Relaxed structures: Mg9In4

One point defect at a time was put into Mg9In4: Mg vacancy (site 1 of 3); In vacancy; Mg-on-In antisite. The perfect cell has 39 atoms. Its lattice was held, and the atoms relaxed.

Mg9In4 (I4/m), relaxed in r2SCAN:
{"group": "I4/m", "cell": {"a": 11.391, "c": 4.508}, "sites": [["In", "8h", 0.1405, 0.7673, 0], ["Mg", "2a", 0, 0, 0], ["Mg", "8h", 0.052, 0.1898, 0.5], ["Mg", "8h", 0.084, 0.3858, 0]]}

Mg9In4 (I4/m), relaxed in PBEsol:
{"group": "I4/m", "cell": {"a": 11.346, "c": 4.509}, "sites": [["In", "8h", 0.1419, 0.7673, 0], ["Mg", "2a", 0, 0, 0], ["Mg", "8h", 0.0509, 0.1899, 0.5], ["Mg", "8h", 0.0834, 0.3858, 0]]}

A neutral Mg vacancy (site 1 of 3) in Mg9In4 (I4/m), 39-atom cell, relaxed in r2SCAN:
{"group": "I4/m", "cell": {"a": 11.391, "c": 13.523}, "sites": [["In", "8h", 0.1399, 0.7666, 0], ["In", "16i", 0.141, 0.7684, 0.3324], ["Mg", "4e", 0, 0, 0.3299], ["Mg", "8h", 0.0516, 0.1892, 0.5], ["Mg", "8h", 0.0847, 0.3859, 0], ["Mg", "16i", 0.0513, 0.1878, 0.1619], ["Mg", "16i", 0.0834, 0.3847, 0.3324]]}

A neutral Mg vacancy (site 1 of 3) in Mg9In4 (I4/m), 39-atom cell, relaxed in PBEsol:
{"group": "I4/m", "cell": {"a": 11.346, "c": 13.528}, "sites": [["In", "8h", 0.1408, 0.7672, 0], ["In", "16i", 0.1423, 0.7682, 0.3325], ["Mg", "4e", 0, 0, 0.3304], ["Mg", "8h", 0.0509, 0.1893, 0.5], ["Mg", "8h", 0.0842, 0.3861, 0], ["Mg", "16i", 0.0501, 0.1875, 0.1618], ["Mg", "16i", 0.083, 0.3848, 0.3324]]}

A neutral In vacancy in Mg9In4 (I4/m), 39-atom cell, relaxed in r2SCAN:
38
Lattice="-5.6956 -5.6956 6.7616 -5.6956 5.6956 -6.7616 5.6956 -5.6956 -6.7616" pbc="T T T"
In -1.587 -2.664 -9.016
Mg 0.005 -0.004 -9.01
In -2.649 1.58 -8.998
Mg -1.257 -4.706 -6.762
In -4.186 -3.049 -6.762
Mg 0.67 -2.163 -6.762
Mg -2.153 -0.64 -6.762
Mg -4.748 1.278 -6.762
Mg -0.956 -6.983 -4.509
Mg 3.544 -6.338 -4.473
Mg -3.542 -5.097 -4.512
Mg 1.046 -4.374 -4.547
Mg -6.366 -3.542 -4.536
In -1.587 -2.664 -4.507
Mg -4.418 -0.965 -4.513
Mg 0.005 -0.004 -4.513
Mg -6.992 0.969 -4.487
In -2.649 1.58 -4.525
Mg -5.078 3.527 -4.51
In -3.042 -7.288 -2.265
Mg -1.296 -4.727 -2.274
In -4.129 -3.052 -2.281
Mg 0.618 -2.168 -2.252
Mg -6.652 -1.287 -2.253
Mg -2.152 -0.643 -2.289
Mg -9.237 0.599 -2.25
Mg -0.671 -9.238 -2.225
Mg 1.277 -6.661 -2.249
Mg -4.65 1.322 -2.215
Mg -1.018 -6.985 0
Mg -3.54 -5.069 0
Mg -6.289 -3.523 0
In -1.593 -2.643 0
In -8.736 -1.537 0
Mg -4.34 -0.944 0
Mg -0.05 -0.005 0
In -3.042 -7.288 2.265
In -4.129 -3.052 2.281

A neutral In vacancy in Mg9In4 (I4/m), 39-atom cell, relaxed in PBEsol:
38
Lattice="-5.673 -5.673 6.764 -5.673 5.673 -6.764 5.673 -5.673 -6.764" pbc="T T T"
In -1.596 -2.654 -9.02
Mg 0.003 -0.003 -9.013
In -2.638 1.595 -8.995
Mg -1.258 -4.696 -6.764
In -4.136 -3.037 -6.764
Mg 0.667 -2.163 -6.764
Mg -2.139 -0.621 -6.764
Mg -4.737 1.269 -6.764
Mg 1.044 -4.353 -4.553
Mg -0.943 -6.956 -4.512
Mg 3.525 -6.295 -4.478
Mg -3.529 -5.089 -4.516
Mg -6.339 -3.529 -4.547
In -1.596 -2.654 -4.508
Mg -4.397 -0.957 -4.517
Mg 0.003 -0.003 -4.515
Mg -6.964 0.955 -4.488
In -2.638 1.595 -4.533
Mg -5.075 3.511 -4.513
In -3.033 -7.269 -2.27
Mg -1.291 -4.718 -2.276
In -4.096 -3.04 -2.28
Mg 0.598 -2.162 -2.251
Mg -6.616 -1.283 -2.252
Mg -2.148 -0.622 -2.286
Mg -0.666 -9.202 -2.217
Mg 1.276 -6.63 -2.247
Mg -9.202 0.584 -2.248
Mg -4.629 1.32 -2.211
Mg -1.012 -6.973 0
Mg -3.526 -5.062 0
Mg -6.248 -3.501 0
In -1.604 -2.639 0
In -8.708 -1.552 0
Mg -4.316 -0.921 0
Mg -0.062 0 0
In -3.033 -7.269 2.27
In -4.096 -3.04 2.28

A neutral Mg-on-In antisite in Mg9In4 (I4/m), 39-atom cell, relaxed in r2SCAN:
39
Lattice="-5.6956 -5.6956 6.7616 -5.6956 5.6956 -6.7616 5.6956 -5.6956 -6.7616" pbc="T T T"
In -1.627 -2.642 -9.042
Mg 0.005 -0.005 -9.017
In -2.646 1.608 -9.019
Mg -1.304 -4.736 -6.762
Mg 3.034 -3.975 -6.762
In -4.089 -3.058 -6.762
Mg 0.521 -2.152 -6.762
Mg -2.174 -0.583 -6.762
Mg -4.736 1.306 -6.762
Mg -0.961 -7.008 -4.497
Mg 3.529 -6.259 -4.528
Mg -3.52 -5.134 -4.486
Mg 0.929 -4.395 -4.499
Mg -6.251 -3.537 -4.499
In -1.627 -2.642 -4.482
Mg -4.383 -0.949 -4.499
Mg 0.005 -0.005 -4.506
Mg -7.001 0.935 -4.514
In -2.646 1.608 -4.504
Mg -5.104 3.531 -4.507
Mg -0.555 -9.233 -2.263
Mg 1.312 -6.644 -2.262
In -4.089 -3.048 -2.253
Mg 0.591 -2.165 -2.254
Mg -6.657 -1.313 -2.265
Mg -9.215 0.562 -2.275
Mg -4.767 1.3 -2.263
In -3.044 -7.364 -2.204
Mg -1.305 -4.761 -2.248
Mg -2.167 -0.563 -2.233
Mg -0.006 -11.384 0
Mg -0.909 -6.979 0
Mg -3.533 -5.12 0
Mg -6.276 -3.529 0
In -1.598 -2.651 0
In -8.739 -1.581 0
Mg -4.383 -0.932 0
In -3.044 -7.364 2.204
In -4.089 -3.048 2.253

A neutral Mg-on-In antisite in Mg9In4 (I4/m), 39-atom cell, relaxed in PBEsol:
39
Lattice="-5.673 -5.673 6.764 -5.673 5.673 -6.764 5.673 -5.673 -6.764" pbc="T T T"
In -1.636 -2.633 -9.043
Mg 0.005 -0.005 -9.02
In -2.635 1.616 -9.025
Mg -1.302 -4.726 -6.764
Mg 3.025 -3.956 -6.764
In -4.057 -3.046 -6.764
Mg 0.51 -2.145 -6.764
Mg -2.167 -0.567 -6.764
Mg -4.721 1.304 -6.764
Mg -0.951 -6.98 -4.498
Mg 3.514 -6.225 -4.527
Mg -3.506 -5.125 -4.488
Mg 0.919 -4.379 -4.503
Mg -6.216 -3.522 -4.5
In -1.636 -2.633 -4.485
Mg -4.367 -0.938 -4.502
Mg 0.005 -0.005 -4.508
Mg -6.973 0.927 -4.514
In -2.635 1.616 -4.503
Mg -5.096 3.515 -4.505
Mg -0.543 -9.195 -2.264
Mg 1.306 -6.611 -2.262
Mg -1.3 -4.746 -2.25
In -4.059 -3.035 -2.254
Mg 0.577 -2.158 -2.259
Mg -6.624 -1.307 -2.266
Mg -9.179 0.548 -2.276
Mg -4.754 1.294 -2.261
In -3.031 -7.343 -2.208
Mg -2.159 -0.552 -2.237
Mg -0.003 -11.341 0
Mg -0.9 -6.949 0
Mg -3.518 -5.11 0
Mg -6.24 -3.514 0
In -1.606 -2.64 0
In -8.706 -1.594 0
Mg -4.367 -0.925 0
In -3.031 -7.343 2.208
In -4.059 -3.035 2.254
